Relaxed structures: K5TeCl3

In K5TeCl3, every Te atom was replaced by S or Se. Each began in the structure of K5TeCl3, and the atoms and the lattice relaxed within its symmetry.

K5SeCl3 (P-62m), held on the lattice of K5TeCl3, relaxed in LDA (GPAW) (doubtful):
{"group": "P-62m", "cell": {"a": 9.825, "c": 4.558}, "sites": [["Cl", "3f", 0, 0.5607, 0], ["K", "2c", "1/3", "2/3", 0], ["K", "3g", 0, 0.778, 0.5], ["Se", "1a", 0, 0, 0]]}
